Relaxed surfaces of Ba2AgAsTe2Li2 (P63/mmc)

Miller indices refer to the conventional cell with roughly a = 4.7 Å, c = 25.0 Å. A slab's termination, or an adsorbate's site, needn't be the most stable one. Unless it was free, the lattice is the bulk crystal's, which may come from another functional.

A (0001) slab (2 Ag, 2 As, 4 Ba, 4 Li and 4 Te atoms), relaxed in r2SCAN:
16
Lattice="4.6954 0 0 -2.3477 4.0663 0 0 0 38.9136" pbc="T T F"
Li 0 2.711 8.102
Te 2.348 1.355 8.776
Ba 0 0 10.98
Ag 2.348 1.355 13.205
As 0 2.711 13.204
Ba 0 0 15.43
Te 2.348 1.355 17.595
Li 0 2.711 18.503
Li 2.348 1.355 20.41
Te 0 2.711 21.318
Ba 0 0 23.483
As 2.348 1.355 25.709
Ag 0 2.711 25.709
Ba 0 0 27.933
Te 0 2.711 30.137
Li 2.348 1.355 30.812
